Relaxed structures from a DFT study of the etch step (*Ge)(*GeF)(*Si)SiF + F(g) → (*Ge)(*Si)SiF2 + *GeF• (F• breaking the Si-Ge dimer bond, from the Si side) on Si0.5Ge0.5(100)-(2×1), with one F on each dimer atom

They can include metastable forms and reference structures, such as a clean host or a free molecule. Learned potentials proposed many of the starting structures, and made any amorphous part.

A slab (F9Ge28H16Si28), relaxed in r2SCAN+rVV10 with the first 32 atoms held:
81
Lattice="11.0667 0 0 0 11.0667 0 0 0 25" pbc="T T F"
H 3.598 0.842 6.015
H 9.121 0.841 6.005
H 4.704 1.916 6.021
H 10.257 1.954 6.036
H 0.807 3.582 6.037
H 6.372 3.599 6.016
H 1.93 4.685 6.029
H 7.483 4.721 6.046
H 9.133 6.326 6.044
H 3.584 6.371 6
H 4.724 7.489 6.036
H 10.237 7.505 6.044
H 0.831 9.102 6.049
H 6.342 9.119 6.042
H 1.928 10.234 6.016
H 7.467 10.225 6.018
Ge 2.767 0 6.959
Ge 8.3 0 6.959
Si 0 2.767 6.959
Ge 5.533 2.767 6.959
Ge 2.767 5.533 6.959
Si 8.3 5.533 6.959
Si 0 8.3 6.959
Si 5.533 8.3 6.959
Si 1.383 1.383 8.343
Ge 6.917 1.383 8.343
Si 4.15 4.15 8.343
Ge 9.683 4.15 8.343
Si 1.383 6.917 8.343
Si 6.917 6.917 8.343
Ge 4.15 9.683 8.343
Ge 9.683 9.683 8.343
Si 2.733 2.804 9.679
Si 0.057 5.512 9.708
Ge 5.535 5.53 9.727
Ge 2.747 8.281 9.737
Si 8.262 8.298 9.688
Si 5.538 11.058 9.72
Ge -0.001 0.041 9.766
Ge 8.323 2.744 9.782
Ge 4.125 1.405 11.02
Ge 9.666 6.898 10.994
Si 1.385 4.129 11.132
Si 6.934 4.16 11.073
Si 1.396 9.694 11.067
Ge 6.908 9.665 11.146
Si 9.7 1.397 11.21
Ge 4.163 6.934 11.205
Ge 5.55 2.795 12.433
Si 8.256 5.555 12.381
Ge 11.051 8.316 12.394
Si 2.766 11.054 12.376
Si 0.023 2.77 12.546
Ge 2.746 5.51 12.62
Si 5.549 8.293 12.633
Ge 8.324 11.052 12.616
Si 1.393 1.285 13.794
Ge 9.664 4.247 13.835
Si 6.911 6.792 13.843
Si 4.117 9.768 13.838
Si 9.74 9.617 13.908
Ge 6.85 1.398 13.97
Ge 4.245 4.149 13.999
Ge 1.298 6.959 13.956
Si 4.996 0.447 15.148
Ge 3.226 2.162 15.087
Ge 8.747 7.731 15.08
Ge 2.249 8.901 15.086
Si 0.464 10.606 15.089
Ge 7.892 3.259 15.177
Si 10.528 6.035 15.157
Si 5.904 4.57 15.732
F 5.348 0.011 16.636
F 10.868 5.603 16.65
F 5.937 5.902 16.593
F 0.106 11.046 16.574
F 2.633 2.535 16.678
F 8.586 2.678 16.668
F 8.322 8.229 16.693
F 2.707 8.52 16.723
F 5.361 3.506 16.808

A slab (F9Ge28H16Si28, net moment 1 μB), relaxed in r2SCAN+rVV10 with the first 32 atoms held:
81
Lattice="11.0667 0 0 0 11.0667 0 0 0 25" pbc="T T F"
H 3.598 0.842 6.015
H 9.121 0.841 6.005
H 4.704 1.916 6.021
H 10.257 1.954 6.036
H 0.807 3.582 6.037
H 6.372 3.599 6.016
H 1.93 4.685 6.029
H 7.483 4.721 6.046
H 9.133 6.326 6.044
H 3.584 6.371 6
H 4.724 7.489 6.036
H 10.237 7.505 6.044
H 0.831 9.102 6.049
H 6.342 9.119 6.042
H 1.928 10.234 6.016
H 7.467 10.225 6.018
Ge 2.767 0 6.959
Ge 8.3 0 6.959
Si 0 2.767 6.959
Ge 5.533 2.767 6.959
Ge 2.767 5.533 6.959
Si 8.3 5.533 6.959
Si 0 8.3 6.959
Si 5.533 8.3 6.959
Si 1.383 1.383 8.343
Ge 6.917 1.383 8.343
Si 4.15 4.15 8.343
Ge 9.683 4.15 8.343
Si 1.383 6.917 8.343
Si 6.917 6.917 8.343
Ge 4.15 9.683 8.343
Ge 9.683 9.683 8.343
Si 2.739 2.799 9.672
Si 0.037 5.519 9.704
Ge 5.532 5.533 9.72
Ge 2.746 8.285 9.741
Si 8.27 8.287 9.685
Si 5.542 11.064 9.713
Ge 0.001 0.041 9.767
Ge 8.333 2.738 9.786
Ge 4.133 1.401 11.027
Ge 9.655 6.888 11.03
Si 1.365 4.121 11.093
Si 6.933 4.16 11.061
Si 1.396 9.699 11.08
Ge 6.915 9.674 11.117
Si 9.714 1.399 11.225
Ge 4.154 6.921 11.204
Ge 5.562 2.813 12.431
Si 8.246 5.514 12.407
Ge 11.055 8.318 12.41
Si 2.772 11.063 12.389
Si 0.051 2.771 12.544
Ge 2.705 5.48 12.566
Si 5.545 8.337 12.572
Ge 8.338 11.038 12.602
Si 1.419 1.297 13.829
Ge 9.676 4.226 13.847
Si 6.961 6.907 13.809
Si 4.116 9.752 13.83
Ge 6.834 1.378 13.933
Ge 4.171 4.112 13.946
Ge 1.318 6.946 13.945
Si 9.775 9.652 13.931
Si 5.006 0.422 15.12
Ge 3.26 2.163 15.106
Si 10.547 6.031 15.137
Ge 8.814 7.783 15.078
Ge 2.258 8.887 15.069
Si 0.5 10.612 15.103
Si 5.558 5.608 15.165
Ge 8.409 2.687 15.321
F 9.686 1.43 15.415
F 4.621 6.589 15.991
F 6.436 4.781 16.212
F 5.391 0.013 16.613
F 10.863 5.597 16.639
F 2.788 2.568 16.735
F 8.284 8.17 16.696
F 2.674 8.57 16.73
F 0.296 10.893 16.655
